Relaxed structures from a DFT study of a vacancy of N at the 180° domain wall on (21-30) in wurtzite GaN

They can include metastable forms and reference structures, such as a clean host or a free molecule. Learned potentials proposed many of the starting structures, and made any amorphous part.

The defect with the wall at one place (Ga108N107, charge +1), relaxed in r2SCAN+rVV10:
215
Lattice="10.3488 0 0 0 8.4054 0 -0.0001 2.9988 28.1843" pbc="T T T"
N 2.783 0.242 0.393
N 7.958 0.242 0.392
Ga 4.759 0.259 0.399
Ga 9.933 0.258 0.399
N 0.195 2.03 0.745
Ga 2.172 2.011 0.745
N 5.37 2.03 0.745
Ga 7.346 2.011 0.745
N 2.778 5.655 1.444
N 7.953 5.655 1.443
Ga 4.758 5.66 1.452
Ga 9.933 5.66 1.453
Ga 2.15 7.441 1.749
Ga 7.325 7.441 1.749
N 0.21 7.451 1.765
N 5.385 7.451 1.764
Ga 4.736 2.649 2.449
Ga 9.91 2.649 2.45
N 2.794 2.65 2.459
N 7.968 2.65 2.459
N 0.207 4.442 2.809
Ga 2.151 4.446 2.794
N 5.382 4.442 2.808
Ga 7.325 4.446 2.794
N 2.789 8.051 3.494
Ga 4.736 8.055 3.495
N 7.963 8.051 3.494
Ga 9.91 8.054 3.497
N 0.202 1.448 3.846
Ga 2.151 1.444 3.839
N 5.377 1.448 3.844
Ga 7.325 1.444 3.839
N 2.789 5.046 4.538
Ga 4.736 5.048 4.535
N 7.963 5.046 4.537
Ga 9.91 5.047 4.536
N 0.202 6.849 4.886
Ga 2.152 6.848 4.874
N 5.376 6.849 4.883
Ga 7.327 6.849 4.873
N 2.788 2.046 5.579
Ga 4.737 2.047 5.57
N 7.963 2.046 5.579
Ga 9.912 2.047 5.572
N 0.201 3.848 5.929
Ga 2.151 3.848 5.916
N 5.376 3.847 5.926
Ga 7.324 3.848 5.915
N 2.787 7.449 6.619
Ga 4.737 7.45 6.609
N 7.963 7.449 6.618
Ga 9.911 7.45 6.611
N 0.201 0.845 6.968
Ga 2.15 0.844 6.955
N 5.375 0.845 6.965
Ga 7.323 0.845 6.955
Ga 4.736 4.449 7.649
N 2.786 4.449 7.659
N 7.961 4.449 7.659
Ga 9.909 4.449 7.651
N 0.199 6.25 8.016
Ga 2.15 6.249 7.995
N 5.373 6.25 8.007
Ga 7.322 6.249 7.994
N 2.785 1.445 8.7
Ga 4.735 1.446 8.688
N 7.96 1.445 8.7
Ga 9.908 1.447 8.689
N 0.199 3.248 9.05
Ga 2.149 3.246 9.031
N 5.372 3.247 9.045
Ga 7.319 3.246 9.03
N 2.783 6.85 9.744
Ga 4.734 6.852 9.729
N 7.958 6.851 9.743
Ga 9.904 6.858 9.73
N 0.197 8.657 10.097
Ga 2.148 8.652 10.076
N 5.37 8.652 10.087
Ga 7.318 8.653 10.075
N 2.784 3.847 10.776
Ga 4.735 3.845 10.767
N 7.956 3.848 10.775
Ga 9.9 3.845 10.764
N 0.197 5.641 11.143
Ga 2.149 5.644 11.111
N 5.365 5.649 11.13
Ga 7.314 5.645 11.11
N 2.782 9.252 11.823
Ga 4.736 9.251 11.813
N 7.957 9.254 11.823
Ga 9.901 9.256 11.815
Ga 2.149 2.648 12.146
Ga 7.317 2.652 12.15
N 5.369 2.65 12.168
N 0.198 2.667 12.179
Ga 9.891 6.278 12.826
N 2.753 6.238 12.867
Ga 4.726 6.247 12.854
N 7.965 6.244 12.861
N 0.198 8.042 13.215
N 5.366 8.043 13.203
Ga 2.149 8.053 13.2
Ga 7.312 8.054 13.199
Ga 4.732 3.248 13.899
Ga 9.909 3.247 13.905
N 2.767 3.261 13.892
N 7.98 3.27 13.891
N 5.368 5.044 14.239
Ga 7.303 5.049 14.242
Ga 2.149 5.043 14.256
N 2.801 8.65 14.931
Ga 4.743 8.656 14.947
N 7.968 8.656 14.929
Ga 9.901 8.666 14.946
N 5.364 2.042 15.248
Ga 7.344 2.041 15.248
N 0.195 2.054 15.25
Ga 2.18 2.03 15.254
N 7.987 5.664 15.924
Ga 9.956 5.669 15.917
N 2.753 5.654 15.952
Ga 4.756 5.677 15.954
N 0.205 7.442 16.273
Ga 2.181 7.444 16.299
N 5.373 7.442 16.297
Ga 7.354 7.436 16.295
N 2.241 2.636 17.086
N 7.415 2.649 17.081
Ga 0.271 2.654 17.107
Ga 5.437 2.661 17.099
N 4.82 4.434 17.43
Ga 8.037 4.415 17.433
N 10.018 4.435 17.406
Ga 2.849 4.403 17.454
N 2.241 8.051 18.129
N 7.422 8.053 18.125
Ga 0.265 8.051 18.151
Ga 5.443 8.058 18.151
N 4.814 9.848 18.449
Ga 8.044 9.841 18.446
N 9.985 9.842 18.444
Ga 2.876 9.836 18.453
N 2.229 5.048 19.148
Ga 5.463 5.049 19.147
N 7.407 5.05 19.132
Ga 0.292 5.051 19.145
Ga 2.874 6.844 19.496
N 4.816 6.84 19.493
Ga 8.044 6.846 19.492
N 9.988 6.837 19.49
Ga 0.287 10.448 20.195
N 2.233 10.447 20.18
N 7.408 10.448 20.177
Ga 5.461 10.451 20.197
Ga 2.873 3.839 20.541
N 4.821 3.846 20.525
Ga 8.044 3.841 20.532
N 9.994 3.845 20.515
Ga 0.285 7.445 21.236
N 2.232 7.444 21.222
Ga 5.459 7.446 21.237
N 7.406 7.443 21.22
Ga 2.869 9.245 21.576
N 4.819 9.247 21.568
Ga 8.042 9.246 21.573
N 9.992 9.245 21.566
Ga 0.281 4.442 22.265
N 2.23 4.443 22.26
Ga 5.457 4.443 22.269
N 7.406 4.444 22.256
Ga 2.869 6.243 22.616
N 4.818 6.243 22.61
Ga 8.043 6.244 22.615
N 9.992 6.242 22.607
Ga 0.28 9.846 23.312
N 2.23 9.846 23.304
Ga 5.454 9.847 23.313
N 7.405 9.846 23.302
N 4.818 3.244 23.647
Ga 8.044 3.242 23.648
N 9.992 3.244 23.644
Ga 2.87 3.242 23.651
Ga 0.282 6.845 24.347
N 2.23 6.841 24.343
Ga 5.456 6.846 24.348
N 7.404 6.841 24.342
Ga 2.87 8.64 24.69
N 4.818 8.644 24.692
Ga 8.045 8.64 24.689
N 9.992 8.644 24.691
Ga 0.281 3.843 25.389
N 2.224 3.848 25.378
Ga 5.456 3.843 25.391
N 7.399 3.848 25.376
Ga 2.87 5.64 25.737
N 4.813 5.639 25.728
Ga 8.045 5.64 25.736
N 9.987 5.639 25.727
N 2.221 9.244 26.422
N 7.396 9.244 26.421
Ga 0.282 9.253 26.436
Ga 5.456 9.253 26.437
Ga 2.848 11.034 26.733
N 4.828 11.039 26.742
Ga 8.022 11.034 26.732
N 10.002 11.039 26.741
Ga 0.26 6.277 27.441
N 2.236 6.259 27.442
Ga 5.435 6.277 27.441
N 7.411 6.259 27.441
Ga 2.847 8.03 27.786
N 4.823 8.047 27.793
Ga 8.022 8.03 27.786
N 9.997 8.047 27.793

The defect with the wall at one place (Ga108N107, charge +1), relaxed in r2SCAN+rVV10:
215
Lattice="10.3488 0 0 0 8.4054 0 -0.0001 2.9988 28.1843" pbc="T T T"
N 2.783 0.242 0.393
N 7.958 0.241 0.393
Ga 4.758 0.258 0.4
Ga 9.933 0.258 0.4
N 0.195 2.03 0.744
Ga 2.171 2.011 0.745
N 5.37 2.03 0.744
Ga 7.346 2.011 0.745
N 2.778 5.655 1.443
N 7.953 5.655 1.444
Ga 4.758 5.66 1.453
Ga 9.933 5.66 1.453
Ga 2.15 7.441 1.749
Ga 7.325 7.441 1.75
N 0.211 7.45 1.764
N 5.385 7.45 1.763
Ga 4.736 2.648 2.449
Ga 9.91 2.648 2.45
N 2.794 2.649 2.458
N 7.969 2.649 2.458
N 0.208 4.441 2.808
Ga 2.151 4.445 2.794
N 5.383 4.441 2.807
Ga 7.326 4.445 2.795
N 2.79 8.049 3.493
N 7.964 8.049 3.494
Ga 4.737 8.053 3.496
Ga 9.911 8.053 3.497
N 0.203 1.446 3.844
Ga 2.152 1.442 3.839
N 5.378 1.447 3.843
Ga 7.326 1.442 3.839
N 2.791 5.045 4.537
Ga 4.738 5.046 4.535
N 7.965 5.044 4.537
Ga 9.912 5.045 4.536
N 0.204 6.847 4.885
Ga 2.155 6.847 4.873
N 5.378 6.847 4.881
Ga 7.329 6.847 4.874
N 2.791 2.045 5.577
Ga 4.74 2.045 5.569
N 7.966 2.045 5.578
Ga 9.914 2.044 5.571
N 0.204 3.845 5.927
Ga 2.153 3.845 5.915
N 5.379 3.845 5.925
Ga 7.327 3.846 5.916
N 2.791 7.447 6.617
Ga 4.741 7.448 6.608
N 7.966 7.446 6.619
Ga 9.915 7.447 6.612
N 0.204 0.842 6.966
Ga 2.154 0.842 6.953
N 5.378 0.843 6.963
Ga 7.327 0.842 6.954
Ga 4.74 4.446 7.648
N 2.791 4.446 7.657
N 7.966 4.446 7.659
Ga 9.914 4.445 7.65
N 0.204 6.246 8.015
Ga 2.154 6.246 7.993
N 5.378 6.247 8.005
Ga 7.327 6.246 7.995
N 2.79 1.443 8.696
Ga 4.74 1.444 8.686
N 7.965 1.443 8.698
Ga 9.913 1.443 8.687
N 0.205 3.243 9.047
Ga 2.155 3.243 9.03
N 5.377 3.245 9.044
Ga 7.325 3.243 9.031
N 2.79 6.847 9.739
Ga 4.741 6.849 9.727
N 7.965 6.847 9.744
Ga 9.91 6.852 9.733
Ga 2.154 8.649 10.071
N 5.376 8.65 10.083
Ga 7.323 8.65 10.073
N 0.203 8.651 10.092
N 2.791 3.844 10.775
Ga 4.742 3.845 10.767
N 7.963 3.845 10.776
Ga 9.907 3.839 10.762
N 0.204 5.636 11.143
Ga 2.155 5.642 11.105
N 5.375 5.648 11.129
Ga 7.325 5.643 11.114
N 2.788 9.249 11.815
Ga 4.741 9.248 11.807
Ga 9.906 9.244 11.811
N 7.963 9.25 11.82
Ga 2.154 2.643 12.145
N 5.376 2.646 12.167
Ga 7.326 2.648 12.154
N 0.203 2.653 12.174
N 2.766 6.244 12.859
Ga 4.737 6.247 12.853
N 7.976 6.241 12.869
Ga 9.914 6.242 12.853
N 0.202 8.033 13.211
N 5.373 8.045 13.199
Ga 2.152 8.058 13.194
Ga 7.32 8.053 13.196
N 2.767 3.249 13.891
Ga 4.735 3.249 13.89
N 7.979 3.262 13.896
Ga 9.917 3.266 13.888
Ga 2.157 5.041 14.228
N 5.365 5.047 14.242
Ga 7.305 5.045 14.236
N 2.793 8.661 14.924
Ga 4.739 8.653 14.935
N 7.964 8.663 14.927
Ga 9.901 8.663 14.931
Ga 2.151 2.043 15.291
N 5.379 2.047 15.272
N 0.206 2.065 15.269
Ga 7.321 2.051 15.288
N 2.771 5.644 15.956
N 7.973 5.648 15.962
Ga 4.731 5.655 15.983
Ga 9.887 5.68 16.038
N 0.196 7.445 16.268
Ga 2.179 7.447 16.28
N 5.357 7.439 16.288
Ga 7.335 7.448 16.282
N 2.782 2.66 16.988
Ga 4.76 2.677 16.993
N 7.954 2.664 16.989
Ga 9.925 2.679 16.992
Ga 2.179 4.427 17.341
Ga 7.337 4.429 17.343
N 0.202 4.451 17.318
N 5.362 4.454 17.335
N 2.236 8.045 18.115
N 7.41 8.046 18.117
Ga 0.267 8.066 18.143
Ga 5.433 8.063 18.139
Ga 2.851 9.816 18.485
N 4.825 9.835 18.472
Ga 8.02 9.815 18.485
N 9.999 9.835 18.465
Ga 0.267 5.065 19.197
N 2.24 5.053 19.166
Ga 5.433 5.061 19.193
N 7.414 5.055 19.168
Ga 2.869 6.841 19.489
Ga 8.04 6.842 19.488
N 4.806 6.85 19.491
N 9.981 6.85 19.484
Ga 0.283 10.451 20.188
N 2.224 10.452 20.184
Ga 5.457 10.452 20.191
N 7.399 10.453 20.185
Ga 2.869 3.842 20.533
N 4.81 3.84 20.532
Ga 8.04 3.845 20.531
N 9.985 3.84 20.525
N 2.228 7.448 21.217
N 7.403 7.449 21.218
Ga 0.281 7.453 21.237
Ga 5.456 7.453 21.238
Ga 2.867 9.246 21.58
Ga 8.04 9.247 21.58
N 4.815 9.252 21.571
N 9.989 9.251 21.567
Ga 0.28 4.444 22.274
N 2.227 4.443 22.259
Ga 5.455 4.444 22.276
N 7.403 4.443 22.26
Ga 2.865 6.245 22.612
N 4.815 6.245 22.607
Ga 8.038 6.245 22.612
N 9.989 6.245 22.604
Ga 0.277 9.848 23.313
N 2.227 9.848 23.305
Ga 5.452 9.848 23.315
N 7.402 9.848 23.305
N 4.815 3.245 23.65
N 9.989 3.245 23.647
Ga 2.867 3.244 23.651
Ga 8.041 3.244 23.651
Ga 0.279 6.847 24.346
N 2.227 6.842 24.34
Ga 5.453 6.847 24.348
N 7.402 6.843 24.341
Ga 2.868 8.641 24.691
N 4.815 8.645 24.693
Ga 8.043 8.641 24.691
N 9.99 8.645 24.691
Ga 0.28 3.844 25.392
N 2.223 3.849 25.378
Ga 5.454 3.844 25.393
N 7.397 3.849 25.379
Ga 2.869 5.641 25.736
N 4.811 5.641 25.727
Ga 8.043 5.642 25.736
N 9.985 5.641 25.726
N 2.219 9.244 26.422
N 7.394 9.244 26.423
Ga 0.28 9.253 26.437
Ga 5.455 9.254 26.438
Ga 2.846 11.035 26.733
N 4.826 11.039 26.742
Ga 8.021 11.035 26.734
N 10.001 11.039 26.742
Ga 0.259 6.278 27.441
N 2.235 6.26 27.441
Ga 5.434 6.278 27.441
N 7.41 6.26 27.441
Ga 2.846 8.03 27.787
N 4.822 8.047 27.793
Ga 8.021 8.031 27.787
N 9.996 8.047 27.793
